Relaxed structures from a DFT study of a free-standing (001) film of 6 cation layers cut from polar orthorhombic (Pca21) ZrO2; polar axis c, 1×2 cell, with 1 × (O²⁻ added on the positive face and O²⁻ taken off on the negative face) per 53 Å² cell

They can include metastable forms, forms that only their symmetry keeps from distorting, and reference structures, such as a clean host or a free molecule. Many lattices were held, and may come from another functional. Learned potentials proposed many of the starting structures, and made any amorphous part.

A film (48 O and 24 Zr atoms), relaxed in r2SCAN+rVV10:
72
Lattice="5.0622 0 0 0 10.5463 0 0 0 29.1" pbc="T T F"
O 3.035 1.35 6.987
O 2.704 8.811 6.998
O 4.934 6.42 7.495
O 0.46 3.47 7.668
Zr 1.998 10.397 7.911
O 0.142 9.715 8.144
Zr 4.033 8.052 8.229
Zr 3.861 2.527 8.299
Zr 1.121 5.222 8.382
O 2.803 4.037 9.227
O 2.448 6.691 9.267
O 2.434 1.337 9.476
O 2.849 9.35 9.55
O 4.819 1.925 10.04
O 0.392 4.689 10.161
O 4.799 7.372 10.186
Zr 1.479 2.804 10.699
Zr 3.667 5.604 10.708
Zr 1.466 8.23 10.806
Zr 3.805 0.228 10.895
O 0.619 10.054 10.982
O 2.753 4.098 11.889
O 2.323 6.702 11.937
O 2.412 1.472 12.001
O 2.912 9.283 12.09
O 0.409 3.305 12.544
O 4.641 5.971 12.598
O 4.601 0.729 12.899
O 0.54 8.463 12.951
Zr 1.315 5.134 13.226
Zr 1.329 10.377 13.245
Zr 3.73 2.563 13.338
Zr 3.745 7.764 13.353
O 2.253 1.302 14.519
O 2.661 3.94 14.509
O 2.3 6.54 14.51
O 2.74 9.205 14.584
O 0.278 4.615 15.039
O 4.597 2.049 15.227
O 4.625 7.268 15.252
O 0.397 9.94 15.281
Zr 3.68 0.216 15.78
Zr 1.317 2.859 15.785
Zr 3.624 5.467 15.837
Zr 1.333 8.107 15.804
O 2.307 1.435 17.045
O 2.635 4.071 17.088
O 2.258 6.725 17.058
O 2.724 9.348 17.108
O 0.282 3.35 17.613
O 4.607 5.994 17.649
O 4.65 0.704 17.737
O 0.359 8.649 17.876
Zr 1.377 10.463 18.255
Zr 3.674 2.516 18.359
Zr 1.162 5.081 18.446
Zr 3.652 7.739 18.38
O 2.264 1.3 19.539
O 2.23 6.504 19.544
O 2.629 3.874 19.608
O 2.61 9.24 19.74
O 4.709 1.893 20.248
O 4.616 7.146 20.17
O 0.182 4.549 20.261
Zr 1.245 8.007 20.823
Zr 3.607 0.321 20.896
Zr 1.509 2.792 21.008
Zr 3.374 5.464 20.97
O 0.189 9.722 21.163
O 2.394 7.02 22.022
O 2.436 1.305 22.092
O 2.448 4.151 22.113

A film (48 O and 24 Zr atoms), relaxed in r2SCAN+rVV10:
72
Lattice="5.0622 0 0 0 10.5463 0 0 0 29.2" pbc="T T F"
O 2.4 9.742 6.992
O 2.261 6.514 7.134
O 4.999 4.312 7.586
O 4.862 1.313 7.767
Zr 3.209 8.17 7.842
O 0.045 8.657 7.829
Zr 1.043 10.39 8.257
Zr 1.201 5.572 8.475
Zr 4.118 2.89 8.672
O 2.337 1.494 9.424
O 2.556 4.203 9.392
O 2.588 9.346 9.518
O 2.623 6.875 9.624
O 0.099 6.785 9.899
O 0.102 4.255 10.12
O 0.247 9.827 10.286
O 4.694 1.912 10.463
Zr 3.58 0.197 10.782
Zr 1.447 2.831 10.837
Zr 3.71 5.575 10.804
Zr 1.365 8.136 10.817
O 2.764 4.023 12.024
O 2.275 1.352 12.084
O 2.325 6.658 12.115
O 2.744 9.283 12.097
O 4.715 5.992 12.643
O 0.377 8.566 12.736
O 4.619 0.626 12.844
O 0.437 3.316 12.792
Zr 3.745 2.455 13.339
Zr 1.365 5.114 13.365
Zr 3.701 7.756 13.399
Zr 1.325 10.371 13.382
O 2.319 1.257 14.619
O 2.763 3.894 14.608
O 2.335 6.52 14.654
O 2.725 9.149 14.664
O 0.38 4.624 15.23
O 4.681 1.972 15.255
O 4.696 7.246 15.252
O 0.406 9.87 15.329
Zr 3.72 0.187 15.871
Zr 1.368 2.84 15.853
Zr 3.687 5.442 15.923
Zr 1.361 8.052 15.948
O 2.358 1.413 17.134
O 2.705 4.045 17.188
O 2.332 6.694 17.184
O 2.768 9.327 17.205
O 0.342 3.313 17.706
O 4.689 5.999 17.73
O 4.706 0.679 17.804
O 0.405 8.63 17.958
Zr 3.728 2.493 18.444
Zr 1.43 10.452 18.351
Zr 1.228 5.046 18.524
Zr 3.705 7.713 18.496
O 2.325 1.275 19.632
O 2.687 3.847 19.703
O 2.277 6.474 19.652
O 2.657 9.216 19.843
O 4.771 1.853 20.333
O 0.234 4.519 20.348
O 4.668 7.123 20.275
Zr 1.301 7.98 20.934
Zr 3.66 0.296 20.996
Zr 1.559 2.771 21.096
Zr 3.429 5.436 21.069
O 0.237 9.692 21.271
O 2.453 6.996 22.129
O 2.487 1.284 22.185
O 2.494 4.128 22.208

A film (48 O and 24 Zr atoms), relaxed in r2SCAN+rVV10:
72
Lattice="5.0622 0 0 0 10.5463 0 0 0 29.2" pbc="T T F"
O 2.401 9.743 6.994
O 2.261 6.514 7.135
O 5.002 4.313 7.591
O 4.864 1.313 7.766
Zr 3.21 8.17 7.842
O 0.047 8.656 7.832
Zr 1.044 10.39 8.26
Zr 1.205 5.572 8.478
Zr 4.121 2.889 8.674
O 2.339 1.495 9.427
O 2.56 4.204 9.395
O 2.591 9.349 9.519
O 2.63 6.877 9.624
O 0.105 6.784 9.904
O 0.106 4.254 10.125
O 0.249 9.827 10.288
O 4.7 1.911 10.46
Zr 3.582 0.199 10.785
Zr 1.45 2.83 10.84
Zr 3.714 5.576 10.807
Zr 1.371 8.137 10.817
O 2.768 4.022 12.027
O 2.279 1.353 12.089
O 2.329 6.659 12.113
O 2.747 9.283 12.102
O 4.716 5.99 12.65
O 0.38 8.564 12.734
O 4.623 0.632 12.839
O 0.439 3.312 12.8
Zr 3.747 2.453 13.347
Zr 1.37 5.112 13.368
Zr 3.704 7.758 13.399
Zr 1.318 10.369 13.385
O 2.319 1.251 14.625
O 2.768 3.891 14.607
O 2.343 6.52 14.647
O 2.726 9.153 14.671
O 0.394 4.621 15.235
O 4.671 1.972 15.288
O 4.7 7.244 15.257
O 0.383 9.868 15.311
Zr 3.695 0.178 15.9
Zr 1.376 2.818 15.857
Zr 3.704 5.444 15.906
Zr 1.37 8.068 15.942
O 2.338 1.41 17.153
O 2.729 4.043 17.172
O 2.351 6.686 17.174
O 2.756 9.33 17.232
O 0.38 3.323 17.722
O 4.704 5.978 17.742
O 4.696 0.672 17.846
O 0.434 8.593 17.887
Zr 3.732 2.517 18.386
Zr 1.267 5.056 18.5
Zr 3.743 7.733 18.451
Zr 1.365 10.403 18.486
O 2.401 1.311 19.625
O 2.34 6.491 19.634
O 2.749 3.877 19.69
O 2.833 9.183 19.817
O 4.828 1.966 20.337
O 4.729 7.156 20.291
O 0.322 4.579 20.379
O 0.473 9.853 20.55
Zr 1.412 7.952 20.83
Zr 3.751 0.354 20.856
Zr 3.523 5.441 21.047
Zr 1.644 2.791 21.098
O 2.58 1.248 22.145
O 2.518 7.03 22.107
O 2.605 4.132 22.206
